Relaxed surfaces of NdNbO4 (C2/c)

Miller indices refer to the conventional cell with roughly a = 7.3 Å, b = 11.4 Å, c = 5.2 Å, beta = 131.1°. A slab's termination, or an adsorbate's site, needn't be the most stable one. Unless it was free, the lattice is the bulk crystal's, which may come from another functional.

A (010) slab (12 Nb, 12 Nd and 48 O atoms), relaxed in r2SCAN:
72
Lattice="5.1974 0 0 -1.0012 16.3427 0 0 0 25.9103" pbc="T T F"
O 0.424 0.644 7.801
O 3.268 3.976 7.801
O 0.091 6.092 7.801
O 2.935 9.423 7.801
O -0.243 11.539 7.801
O 2.601 14.871 7.801
Nd 1.846 2.31 8.713
Nd 1.513 7.757 8.713
Nd 1.179 13.205 8.713
Nb 4.278 5.034 8.883
Nb 3.944 10.481 8.883
Nb 3.611 15.929 8.883
O 3.403 0.874 9.701
O 0.29 3.745 9.701
O 3.069 6.322 9.701
O -0.044 9.193 9.701
O 2.736 11.769 9.701
O -0.378 14.64 9.701
O 0.878 0.921 10.524
O 2.815 3.699 10.524
O 0.544 6.369 10.524
O 2.481 9.146 10.524
O 0.21 11.816 10.524
O 2.148 14.594 10.524
Nb 1.68 5.034 11.308
Nb 1.346 10.481 11.308
Nb 1.012 15.929 11.308
Nd 4.445 2.31 11.583
Nd 4.111 7.757 11.583
Nd 3.778 13.205 11.583
O 3.224 0.412 12.44
O 0.469 4.208 12.44
O 2.891 5.86 12.44
O 0.135 9.655 12.44
O 2.557 11.307 12.44
O -0.199 15.103 12.44
O 0.635 1.484 13.473
O 3.057 3.136 13.473
O 0.302 6.931 13.473
O 2.724 8.583 13.473
O -0.032 12.379 13.473
O 2.39 14.031 13.473
Nd 4.278 5.034 14.33
Nd 3.944 10.481 14.33
Nd 3.611 15.929 14.33
Nb 1.846 2.31 14.606
Nb 1.513 7.757 14.606
Nb 1.179 13.205 14.606
O 2.982 0.975 15.389
O 0.711 3.645 15.389
O 2.648 6.422 15.389
O 0.377 9.092 15.389
O 2.315 11.87 15.389
O 0.043 14.54 15.389
O 0.457 1.022 16.213
O 3.236 3.598 16.213
O 0.123 6.469 16.213
O 2.902 9.046 16.213
O -0.211 11.917 16.213
O 2.569 14.493 16.213
Nb 4.445 2.31 17.03
Nb 4.111 7.757 17.03
Nb 3.778 13.205 17.03
Nd 1.68 5.034 17.201
Nd 1.346 10.481 17.201
Nd 1.012 15.929 17.201
O 3.435 1.252 18.113
O 0.258 3.368 18.113
O 3.102 6.699 18.113
O -0.076 8.815 18.113
O 2.768 12.147 18.113
O -0.41 14.263 18.113
